Relaxed structures from a DFT study of the aqueous cleavage of the Si-Ge bond of Si(GeH3)3-GeH3 (a cluster model of SiGe) by water; 3 further explicit waters

They can include metastable forms and fragments. Learned potentials proposed many of the starting structures.

The reactants' complex (4 Ge, 20 H, 4 O and 1 Si atoms, singlet), relaxed in B3LYP-D4 in a continuum of water:
29
pbc="F F F"
Ge 2.978 -1.818 2.32
Si 1.215 -0.5 1.385
Ge -0.441 -0.074 3.055
Ge 0.216 -1.724 -0.413
Ge 2.133 1.583 0.647
O 0.01 1.406 -2.497
O -1.779 -0.333 -3.641
O -3.63 0.357 -1.721
O -1.745 1.901 -0.439
H 4.062 -2.117 1.262
H 3.65 -1.08 3.498
H 2.437 -3.167 2.843
H 0.161 0.689 4.256
H -1.583 0.788 2.472
H -1.059 -1.387 3.579
H 0.135 -3.221 -0.04
H -1.212 -1.231 -0.708
H 1.054 -1.6 -1.703
H 3.19 2.084 1.656
H 1.048 2.67 0.514
H 2.821 1.42 -0.726
H 0.814 0.959 -2.189
H -1.062 0.244 -3.273
H -3.042 0.07 -2.464
H -1.481 -1.239 -3.464
H -2.483 1.361 -0.814
H -4.343 0.862 -2.141
H -1.551 1.503 0.424
H -0.512 1.594 -1.678

The products' complex (4 Ge, 20 H, 4 O and 1 Si atoms, singlet), relaxed in B3LYP-D4 in a continuum of water:
29
pbc="F F F"
Ge 0.584 -3.58 1.313
Si 0.369 -1.624 -0.061
Ge 2.567 -0.726 -0.412
Ge -0.651 -2.213 -2.142
Ge 0.499 2.689 -1.439
O 0.156 1.206 2.527
O -0.642 -0.516 0.671
O -1.835 2.903 1.72
O -2.645 1.107 -0.212
H 1.454 -4.647 0.613
H 1.248 -3.246 2.668
H -0.794 -4.213 1.612
H 2.637 0.247 -1.607
H 3.558 -1.88 -0.683
H 3.055 0.029 0.845
H -2.068 -2.787 -1.921
H -0.77 -0.994 -3.08
H 0.196 -3.289 -2.854
H 1.665 3.192 -2.31
H -0.568 3.794 -1.336
H 1.021 2.347 -0.036
H -0.525 1.892 2.306
H -0.281 0.076 1.393
H 0.999 1.59 2.24
H -0.117 1.44 -2.087
H -2.202 2.324 1.006
H -2.552 2.994 2.366
H -1.931 0.46 0.005
H -2.427 1.429 -1.1

An intermediate (4 Ge, 20 H, 4 O and 1 Si atoms, singlet), relaxed in B3LYP-D4 in a continuum of water:
29
pbc="F F F"
Ge 1.202 1.902 2.596
Si -0.261 0.971 0.94
Ge -0.593 -1.361 1.398
Ge -2.337 2.158 0.956
Ge 3.333 -0.222 -0.616
O 0.4 1.17 -0.602
O 0.741 -2.436 -2.082
O -0.58 -0.279 -2.505
O -3.042 -0.696 -1.87
H 2.4 0.979 2.896
H 1.748 3.27 2.133
H 0.423 2.115 3.913
H -1.144 -1.55 2.829
H -1.592 -2.013 0.417
H 0.74 -2.132 1.295
H -3.306 1.66 -0.14
H -2.113 3.667 0.728
H -3.031 1.968 2.32
H 3.197 -1.706 -1.224
H 4.702 0.094 -1.371
H 4.008 -0.712 0.742
H 1.37 0.852 -0.66
H -0.222 0.359 -1.792
H -0.067 -1.161 -2.358
H 1.623 -2.156 -1.754
H 0.337 -2.903 -1.332
H -1.563 -0.453 -2.272
H -3.057 -1.448 -1.255
H -3.319 0.064 -1.329

An intermediate (4 Ge, 20 H, 4 O and 1 Si atoms, singlet), relaxed in B3LYP-D4 in a continuum of water:
29
pbc="F F F"
Ge -0.901 2.377 1.436
Si 0.523 0.691 0.503
Ge 2.224 -0.321 1.855
Ge 2.289 2.662 0.065
Ge 0.545 0.365 -1.869
O -2.938 -0.747 -0.67
O -2.331 -2.969 -1.624
O -0.236 -3.097 -0.278
O -0.699 -0.696 0.749
H -1.211 3.476 0.39
H -2.27 1.851 1.946
H -0.229 3.095 2.633
H 2.804 0.669 2.894
H 3.417 -0.78 0.98
H 1.75 -1.572 2.644
H 3.724 2.245 -0.434
H 2.667 3.564 1.3
H 1.926 3.766 -0.998
H 0.023 1.635 -2.585
H 1.995 0.153 -2.369
H -0.29 -0.823 -2.41
H -2.675 -2.025 -1.277
H -2.904 -0.039 -1.332
H -1.422 -3.116 -1.092
H -2.967 -3.651 -1.341
H 0.558 -3.059 -0.834
H -0.316 -2.189 0.147
H -0.944 -0.83 1.68
H -2.111 -0.634 -0.109
